Relaxed structures: amorphous As45Se35S20

A learned potential made each cell by melting and quenching, and DFT then relaxed it at 0 K.

A cell of the glass, with its volume free (As44S20Se34), relaxed in r2SCAN+rVV10:
98
Lattice="13.9977 0 0 0 13.9977 0 0 0 13.9977" pbc="T T T"
As 0.357 8.4 0.121
As 2.203 13.602 0.282
As 2.754 3.186 0.397
Se 3.876 8.617 0.588
S 10.549 1.039 0.676
As 9.549 5.713 0.693
Se 11.933 5.773 0.886
Se 1.344 11.508 1.021
Se 10.362 11.465 1.384
S 0.768 0.825 1.507
As 9.103 13.513 1.539
As 6.201 1.105 1.807
S 5.498 3.211 1.84
S 9.045 3.867 1.846
Se 4.2 13.434 1.844
Se 1.777 4.81 1.877
Se 6.803 6.978 2.152
As 9.141 7.483 2.423
As 3.995 9.74 2.718
As 13.909 3.785 2.999
S 6.895 11.713 3.503
As 10.529 11.419 3.781
As 2.391 8.231 3.945
As 5.656 8.198 3.876
As 8.586 4.409 4.024
As 13.852 10.26 4.046
Se 6.653 1.375 4.146
S 3.056 2.071 4.083
Se 4.022 6.457 4.071
S 11.686 9.528 4.065
S 9.851 6.295 4.189
As 8.38 10.151 4.207
As 13.636 12.808 4.277
As 3.709 13.922 4.267
Se 0.017 5.625 4.583
As 0.924 2.286 4.784
S 10.143 2.947 4.829
Se 1.965 12.506 5.004
As 7.705 13.289 4.984
As 1.58 4.355 6.021
As 2.623 9.302 6.25
Se 0.196 9.544 6.308
S 12.729 12.653 6.307
Se 8.744 10.785 6.517
S 6.173 13.141 6.636
As 12.245 0.824 6.819
As 9.183 2.402 6.828
As 12.056 4.753 6.877
S 10.005 0.322 7.019
As 5.006 2.025 7.206
Se 5.359 4.397 7.309
Se 2.872 7.17 7.325
As 6.476 10.979 7.331
Se 2.632 1.534 7.489
Se 6.902 7.576 7.468
As 10.321 7.836 7.477
Se 0.077 3.931 7.86
As 8.642 6.048 7.96
Se 12.269 6.665 8.311
Se 10.821 3.288 8.396
Se 3.519 11.824 8.918
As 11.625 10.47 9.004
Se 0.41 12.813 9.074
Se 12.919 0.658 9.171
S 5.337 1.296 9.34
As 5.313 7.443 9.376
S 9.967 8.999 9.382
As 4.99 4.935 9.627
As 1.832 7.13 9.634
Se 7.206 11.409 9.582
Se 2.581 4.813 9.691
As 3.145 1.592 9.853
Se 13.552 9.295 9.913
As 8.877 6.161 10.477
As 5.062 10.806 10.548
As 2.357 13.213 10.487
S 8.207 3.977 10.738
S 11.251 11.49 11.009
S 3.253 7.934 11.102
Se 9.792 1.165 11.182
Se 6.991 7.408 11.194
Se 12.02 3.996 11.519
As 13.307 10.836 11.764
As 6.766 13.847 11.972
S 5.008 12.373 12.208
As 9.775 3.318 12.254
S 13.125 0.315 12.45
Se 1.242 2.899 12.511
As 12.092 6.251 12.504
Se 0.501 6.557 12.495
As 10.938 13.787 12.832
Se 5.17 1.497 12.877
Se 4.088 4.861 13.212
As 2.25 9.922 13.32
S 12.5 9.486 13.437
As 6.094 3.653 13.644
Se 7.715 12.541 13.789
As 13.516 1.989 13.89

A cell of the glass, with its volume free (As46S20Se36), relaxed in r2SCAN+rVV10:
102
Lattice="14.2324 0 0 0 14.2324 0 0 0 14.2324" pbc="T T T"
S 12.511 2.735 0.068
As 7.806 11.867 0.152
As 11.853 0.559 0.26
S 5.378 2.238 0.412
As 2.675 10.581 0.778
Se 6.055 13.18 1.143
As 4.146 8.535 1.208
As 9.239 9.141 1.445
Se 8.816 1.506 1.537
As 9.741 3.76 1.481
As 14.21 12.269 1.466
As 0.712 9.227 1.636
Se 11.877 11.653 1.703
Se 2.193 7.307 1.934
S 10.773 7.524 1.87
As 13.17 2.953 2.253
Se 13.308 5.406 2.336
Se 7.936 5.035 2.41
Se 4.727 5.106 2.577
S 7.569 8.28 2.706
Se 2.648 1.894 2.796
As 2.472 4.221 2.946
As 6.318 3.435 3.274
As 6.677 10.262 3.336
As 0.308 14.106 3.274
Se 10.198 0.911 3.401
Se 4.367 9.58 3.412
As 11.035 3.208 3.537
As 12.02 10.845 3.942
Se 9.696 11.239 4.249
Se 2.185 13.091 4.302
Se 12.68 13.161 4.733
As 9.739 7.549 5.083
S 6.01 14.096 5.142
As 3.345 6.768 5.338
As 2.902 0.952 5.442
Se 2.174 4.656 5.366
As 6.577 6.108 5.431
S 6.45 3.83 5.48
Se 6.818 9.829 5.719
S 11.893 7.381 5.849
S 0.775 1.548 6.073
As 9.196 9.784 6.141
As 7.731 0.845 6.258
Se 1.696 8.189 6.46
As 4.973 12.607 6.529
Se 8.515 6.434 6.839
As 13.819 12.813 6.928
Se 4.947 6.523 7.169
Se 8.583 13.076 7.302
Se 12.531 10.761 7.354
Se 12.259 0.232 7.674
Se 3.384 14.019 7.683
As 1.279 2.805 7.904
As 11.759 6.502 7.915
S 13.341 3.548 8.086
Se 6.626 1.777 8.22
As 6.529 12.756 8.517
As 2.567 8.266 8.704
As 14.166 6.42 8.784
Se 3.128 10.607 8.905
Se 10.737 8.407 9.007
Se 6.901 10.421 9.006
S 10.015 2.626 9.274
As 1.324 1.137 9.741
S 0.512 8.43 9.69
As 8.363 1.121 9.753
As 12.597 10.887 9.775
S 0.048 12.483 9.812
As 13.205 0.223 9.89
Se 10.632 12.327 9.995
S 8.528 5.733 10.092
As 12.953 3.56 10.336
S 3.775 5.051 10.438
As 4.971 10.127 10.428
S 13.056 5.798 10.694
As 10.061 7.175 10.979
As 9.469 3.917 11.076
Se 0.895 2.955 11.239
As 5.282 6.54 11.303
Se 7.498 2.593 11.481
S 4.967 12.137 11.499
Se 8.797 9.122 11.677
As 2.74 12.527 11.804
As 2.218 5.813 11.944
Se 8.058 12.708 12.154
S 3.574 7.626 12.345
As 10.459 12.572 12.372
S 10.904 0.594 12.456
As 4.622 3.397 12.845
S 1.958 10.638 12.852
Se 12.329 8.878 12.963
Se 6.159 5.237 13.179
As 5.425 0.297 13.478
Se 3.023 14.197 13.549
As 0.262 8.038 13.742
As 7.875 8.26 13.734
Se 13.866 13.583 13.751
Se 2.647 4.35 13.85
As 11.128 7 13.934
S 6.46 10.029 13.998
As 13.35 5.838 14.225

A cell of the glass, with its volume free (As44S20Se34), relaxed in r2SCAN+rVV10:
98
Lattice="14.0048 0 0 0 14.0048 0 0 0 14.0048" pbc="T T T"
S 13.928 3.139 0.123
S 2.601 4.94 0.162
As 4.357 1.87 0.301
As 4.062 7.593 0.468
S 3.61 9.826 0.48
S 11.459 1.232 0.618
Se 8.687 13.297 0.574
As 11.842 3.51 0.834
As 8.823 9.306 0.817
Se 8.396 4.901 1.196
S 13.793 6.32 1.27
S 6.247 7.714 1.276
S 6.063 11.333 1.53
Se 13.787 12.191 1.469
S 6.215 2.212 1.587
Se 10.685 10.784 1.646
As 1.061 4.448 1.652
As 0.12 9.788 1.688
As 6.125 5.522 1.787
As 9.655 0.991 1.882
S 3.03 1.125 2.047
Se 9.279 7.628 2.332
As 3.089 12.92 2.45
S 3.102 7.431 2.542
As 11.91 8.911 2.523
As 7.261 12.957 2.501
As 3.17 9.702 2.689
As 5.492 10.462 3.537
Se 13.88 0.94 3.571
As 0.838 12.736 3.594
Se 10.701 13.279 3.65
As 8.934 11.606 3.88
S 6.267 5.676 4.084
As 7.679 3.962 4.412
Se 4.441 12.476 4.446
Se 12.602 9.485 4.803
Se 9.66 5.249 5.012
As 13.273 7.167 5.106
S 12.519 3.528 5.227
Se 1.467 7.981 5.687
As 2.709 5.904 5.829
S 9.544 8.703 5.769
As 13.442 1.576 5.907
As 1.652 2.711 5.924
As 10.394 3.15 5.877
Se 7.969 12.928 5.872
As 10.144 13.878 6.05
Se 4.615 1.623 6.185
S 11.441 12.081 6.496
Se 7.337 3.806 6.882
Se 1.618 13.366 6.864
As 7.974 7.608 7.044
Se 6.403 9.473 7.249
Se 1.308 4.618 7.328
Se 12.273 6.708 7.261
S 4.141 6.819 7.363
As 10.952 8.769 7.511
As 6.619 1.583 7.56
As 2.752 1.339 7.665
Se 3.176 10.386 7.673
As 10.226 3.523 8.423
S 13.788 10.861 8.399
As 12.423 12.686 8.464
As 4.54 4.952 8.605
As 7.765 10.95 8.609
As 1.751 11.914 8.816
Se 9.809 1.148 8.863
S 9.317 7.873 8.869
S 6.052 12.443 8.911
Se 12.509 3.508 9.268
As 4.216 9.253 9.52
Se 6.523 5.918 9.625
Se 5.716 2.218 9.77
As 1.648 6.94 9.917
Se 10.732 11.782 9.948
Se 3.197 5.275 10.638
As 7.27 3.853 10.674
As 5.252 11.276 10.677
Se 7.349 10.125 10.897
Se 12.276 7.387 11.033
Se 2.333 9.012 11.049
Se 13.437 13.904 11.086
As 10 1.328 11.249
As 3.681 13.738 11.441
As 12.11 2.662 11.457
As 0.107 5.902 11.576
As 11.264 13.174 11.831
Se 2.224 1.669 11.855
S 6.1 4.074 12.61
S 9.801 8.851 12.742
Se 10.839 4.345 12.807
Se 2.273 12.3 12.797
Se 5.396 0.071 13.103
As 0.811 0.157 13.131
As 11.548 7.647 13.296
Se 13.596 9.236 13.41
As 1.175 7.012 13.597
As 7.611 2.959 13.955

A cell of the glass, with its volume free (As46S20Se36), relaxed in r2SCAN+rVV10:
102
Lattice="14.263 0 0 0 14.263 0 0 0 14.263" pbc="T T T"
Se 6.758 11.624 0.024
As 2.105 5.003 0.238
Se 10.395 12.057 0.219
As 5.653 6.22 0.55
Se 8.879 8.971 0.664
S 5.277 2.475 0.897
As 10.827 5.557 0.917
Se 0.743 11.835 1.143
As 13.584 1.842 1.214
S 9.308 3.872 1.15
As 5.18 0.304 1.52
As 10.75 14.1 1.462
As 8.596 11.206 1.593
Se 3.692 5.882 1.872
As 7.034 6.817 2.515
As 3.802 9.3 2.505
Se 7.33 0.142 2.755
Se 4.626 11.594 2.892
As 12.433 12.905 2.86
S 13.725 7.338 2.977
As 13.312 9.601 2.953
Se 13.973 0.432 3.196
As 9.832 2.966 3.161
Se 3.62 0.761 3.292
Se 10.897 9.578 3.323
Se 12.019 4.028 3.431
Se 6.499 4.702 3.549
As 2.654 12.787 3.643
Se 5.758 8.486 3.721
As 9.82 6.458 3.992
Se 2.227 9.21 4.354
Se 10.937 13.084 4.735
As 8.561 4.464 4.765
As 6.417 13.839 4.909
S 0.658 5.008 5.105
As 13.6 6.85 5.174
S 8.782 8.045 5.207
Se 13.576 10.466 5.191
S 7.268 11.752 5.266
As 11.566 5.389 5.389
As 11.162 10.78 5.414
As 3.657 10.322 5.966
Se 2.858 12.593 6.071
Se 8.104 0.505 6.433
S 2.863 2.067 6.382
As 13.756 2.062 6.607
As 6.193 3.132 6.582
Se 4.861 5.146 6.905
As 8.179 7.193 7.225
As 1.192 5.208 7.322
As 8.08 12.434 7.26
Se 6.834 9.214 7.424
S 14.042 14.229 7.368
As 4.636 1.501 7.742
Se 2.3 9.65 7.836
As 1.435 2.814 7.937
S 10.142 7.918 8.109
As 12.184 3.027 8.292
Se 13.284 5.2 8.444
S 6.068 12.348 8.364
Se 7.486 3.813 8.5
As 3.859 7.993 8.622
Se 11.123 13.404 8.809
As 5.448 4.87 9.222
As 13.362 14.018 9.53
Se 4.261 2.797 9.697
As 6.924 9.399 9.838
Se 2.177 6.873 9.986
As 3.195 12.752 10.089
Se 9.12 1.586 10.177
As 6.659 13.615 10.192
Se 13.135 2.005 10.278
As 9.823 7.358 10.29
S 7.559 7.247 10.357
S 4.744 9.154 10.365
S 8.439 12.364 10.785
Se 2.164 0.506 10.925
S 1.704 11.259 10.916
As 10.181 13.839 10.97
Se 10.209 9.526 11.29
S 12.846 7.211 11.404
Se 5.028 12.533 11.7
As 11.78 5.28 11.968
As 3.511 6.537 11.959
Se 6.979 3.9 12.32
S 13.243 10.431 12.405
As 8.913 2.429 12.47
Se 3.296 4.131 12.576
As 2.638 10.533 12.838
As 0.89 13.816 12.753
As 11.877 8.672 12.85
As 5.69 1.945 12.969
S 9.917 6.016 13.048
As 7.224 9.524 13.229
S 7.652 0.731 13.309
S 1.702 6.878 13.282
Se 1.214 1.613 13.993
As 0.469 9.866 14.01
Se 12.816 4.685 14.096
Se 5.177 8.496 14.107
As 2.627 12.696 14.11
S 12.2 0.634 14.184

A cell of the glass, with its volume free (As44S20Se34), relaxed in r2SCAN+rVV10:
98
Lattice="13.9745 0 0 0 13.9745 0 0 0 13.9745" pbc="T T T"
As 9.078 6.929 0.142
As 13.531 3.914 1.022
S 9.62 13.291 1.049
As 12.689 10.825 1.077
As 6.359 8.521 1.181
As 12.32 7.372 1.348
As 8.378 1.192 1.514
S 11.481 3.204 1.871
Se 7.464 10.56 1.915
S 7.841 6.998 2.049
Se 0.341 8.718 1.997
As 1.084 12.997 2.051
As 2.522 6.585 2.314
S 3.281 12.676 2.437
As 3.431 0.996 2.59
As 11.322 13.484 2.579
Se 6.198 3.55 2.669
As 10.512 5.102 2.719
Se 6.697 0.071 2.893
S 1.175 1.084 3.046
As 11.154 11.036 3.004
Se 2.082 4.397 3.228
As 5.271 5.568 3.58
As 12.514 5.573 4.128
As 7.631 9.734 4.154
Se 5.242 9.363 4.325
As 6.278 1.895 4.427
Se 10.319 0.582 4.516
As 13.773 8.87 4.517
Se 9.325 4.182 4.591
Se 12.952 11.105 4.648
S 4.1 1.286 4.741
As 12.305 1.928 4.743
Se 11.655 7.76 4.744
As 3.586 4.635 5.124
Se 8.028 11.909 5.149
S 6.631 6.176 5.315
As 11.392 4.059 5.836
Se 3.027 6.886 5.79
As 5.281 7.769 6.178
S 2.202 11.51 6.161
S 0.627 4.216 6.546
As 1.141 1.914 6.745
Se 12.936 0.95 6.89
As 9.419 10.892 6.864
Se 7.312 0.878 7.452
Se 3.171 10.031 7.452
As 2.27 13.242 7.617
Se 0.094 7.309 7.763
Se 8.234 7.519 7.774
Se 10.204 12.882 7.983
As 13.434 9.638 8.058
As 5.056 1.278 8.189
As 7.353 10.953 8.275
S 5.516 5.29 8.511
As 11.962 6.436 8.514
Se 4.465 12.945 8.551
S 8.965 4.452 8.721
As 0.994 4.46 8.767
Se 1.519 2.087 9.135
As 8.096 13.234 9.1
As 9.676 8.837 9.278
As 1.564 9.954 9.267
Se 1.021 12.333 9.419
Se 12.688 4.35 9.541
As 7.457 6.005 9.465
S 10.447 1.659 9.736
As 4.077 4.863 10.259
Se 12.588 9.776 10.348
S 8.249 10.236 10.265
As 8.727 2.97 10.408
Se 5.677 1.88 10.455
Se 2.697 6.858 10.529
S 4.711 9.747 10.594
As 12.266 7.416 10.793
S 9.988 7.441 11.058
As 10.321 0.321 11.585
Se 12.698 13.69 11.615
As 3.847 1.073 11.782
As 3.648 11.336 11.778
S 5.59 5.174 11.915
As 4.084 8.081 12.107
As 10.196 4.001 12.161
S 2.986 2.939 12.742
Se 5.745 12.053 12.739
S 13.649 2.756 13.043
Se 7.503 8.401 13.008
S 10.324 1.961 13.172
Se 2.582 9.626 13.211
Se 7.188 1.244 13.352
Se 8.388 4.656 13.627
Se 13.005 5.86 13.628
As 13.215 0.636 13.748
As 4.484 4.34 13.716
As 5.099 0.162 13.775
S 1.288 13.599 13.805
Se 11.469 9.147 13.884
Se 2.611 5.984 13.96

A cell of the glass, with its volume free (As46S20Se36), relaxed in r2SCAN+rVV10:
102
Lattice="14.1169 0 0 0 14.1169 0 0 0 14.1169" pbc="T T T"
Se 12.654 3.756 0.07
As 7.438 8.089 0.58
S 10.04 12.714 0.625
S 5.186 8.01 0.869
Se 13.889 7.014 1.115
Se 2.898 4.491 1.165
As 2.268 9.971 1.506
Se 2.041 12.386 1.497
As 3.796 2.285 1.602
As 4.793 10.11 1.624
Se 0.388 1.336 1.724
Se 7.975 10.2 1.69
Se 6.172 2.836 1.854
Se 10.576 7.095 1.996
As 11.478 13.666 2.105
As 13.683 3.595 2.218
Se 10.311 1.689 2.264
S 5.451 13.227 2.969
S 8.733 4.602 3.148
As 12.681 7.286 3.201
Se 2.36 7.112 3.311
As 3.69 5.131 3.359
Se 12.887 9.686 3.431
As 11.901 2.657 3.747
Se 10.361 12.604 4.027
As 3.595 13.53 4.225
As 6.686 0.5 4.308
As 10.556 4.643 4.509
Se 9.244 8.931 4.503
Se 2.72 10.265 4.614
As 2.179 3.632 4.783
As 7.54 3.606 4.797
S 0.28 4.846 5.085
Se 13.676 13.788 5.092
As 11.329 10.008 5.233
Se 4.609 1.353 5.307
As 3.271 8.012 5.356
As 6.289 11.14 5.492
Se 6.537 5.625 5.748
As 11.394 14.115 5.73
S 9.402 3.373 6.054
As 3.95 11.789 6.062
Se 7.379 13.164 6.129
S 3.097 4.653 6.616
S 1.455 7.794 6.729
As 9.23 8.012 6.744
Se 11.629 7.977 6.708
As 1.079 5.576 7.088
As 0.801 14.003 7.138
Se 0.226 10.879 7.312
As 6.595 10.003 7.735
Se 11.309 12.726 7.739
S 0.874 2.067 7.794
Se 6.353 2.739 7.916
S 8.858 9.999 7.874
Se 11.84 3.534 8.021
As 7.078 5.074 7.999
As 2.291 10.44 8.496
As 4.822 13.254 8.642
Se 5.103 6.303 8.7
As 13.493 12.678 8.688
As 10.642 5.422 8.906
As 13.723 2.937 9.434
Se 6.593 11.801 9.362
As 12.534 6.966 9.668
Se 2.742 12.482 9.74
Se 8.799 0.54 9.924
As 7.025 2.148 10.143
As 6.492 7.599 10.207
S 1.292 9.372 10.232
As 2.952 7.816 10.277
S 3.477 1.773 10.357
S 12.807 1.156 10.537
Se 10.751 8.299 10.597
As 5.291 0.457 10.732
S 9.919 4.312 10.739
As 1.285 5.261 11.001
Se 4.807 9.08 11.079
S 10.116 11.607 11.406
As 11.918 10.18 11.621
Se 13.149 5.777 11.69
Se 6.587 5.836 11.903
As 0.373 0.79 12.091
As 9.543 1.191 12.134
As 3.666 3.113 12.17
As 8.99 5.796 12.235
S 1.429 3.515 12.418
Se 2.557 6.739 12.373
S 7.742 9.158 12.69
S 14.08 12.727 12.68
As 10.959 13.261 12.713
As 2.149 12.255 13.152
Se 1.778 9.882 13.255
Se 7.64 0.732 13.514
As 6.82 3.009 13.65
S 3.695 1.38 13.67
As 7.424 11.204 13.664
S 5.176 11.374 13.883
As 12.942 1.338 14
Se 8.909 4.164 13.991
As 11.78 7.331 14.015
Se 11.589 9.716 13.98
